Crystal record: Zr5TiPt4Ni2 (Pm)

Zr5TiPt4Ni2 was built from Hf3Pt2Ni (P21/m; itself a constructed crystal) by replacing Hf by Zr, then replacing Zr by Ti, then replacing 83.3% of the Ti by Zr in an ordered pattern.

PBEsol: plane-wave DFT, gave the structure
HSE06: hybrid DFT, at the PBEsol geometry
MACE-MPA-0: machine-learned potential, relaxed for itself

Computing times, on virtual CPUs of a shared AMD EPYC server
Method | k-points | One run
PBEsol | 6×8×4 | 3 min on 1 CPU
r2SCAN | 6×8×4 | 3 min on 1 CPU
HSE06 | 6×8×4 | 8.9 min on 8 CPUs
MACE-MPA-0 | n/a | under 1 s on 1 CPU
One run is the wall time to compute the 12-atom cell from scratch, at fixed geometry with those k-points, plus any analysis of its bands, orbitals and charges, which differs between methods.

The cell's proportions changed by 24% as it relaxed. The properties listed below are for a state with no moment on Ni. HSE06 tends to make a metal's bands too wide and its moments too large, so a GGA is often nearer to measurement. The density of states is a broadened average over interpolated bands, and can be 20% or more from the value at the Fermi level itself.

The crystal is monoclinic (Pm). Its primitive cell in fractional coordinates:
a, b, c = 5.296, 4.223, 9.42 Å; α, β, γ = 90°, 97.41°, 90°
Ni 0.7141 0.75 0.8887
Ni 0.2696 0.25 0.1239
Zr 0.1081 0.75 0.2747
Zr 0.8949 0.25 0.7236
Zr 0.2067 0.75 0.9528
Zr 0.3932 0.75 0.6264
Zr 0.623 0.25 0.3696
Ti 0.7651 0.25 0.0461
Pt 0.5952 0.75 0.1777
Pt 0.4142 0.25 0.817
Pt 0.8542 0.75 0.5328
Pt 0.1617 0.25 0.4666

Formation energy (eV/atom): PBEsol gives −0.851, MACE-MPA-0 gives −0.832
Volume per atom (Å³): PBEsol gives 17.41, MACE-MPA-0 gives 18.10
Bulk modulus (GPa): MACE-MPA-0 gives 138
Density of states within 0.4 eV of E_F (states/eV per atom): PBEsol gives 0.79, HSE06 gives 0.56

It has no band gap in PBEsol. It has none in HSE06 either. The force field EAM has no result, as it relaxes the crystal to another structure.

At 0 K, MACE-MPA-0 finds a vibration that is very soft or unstable.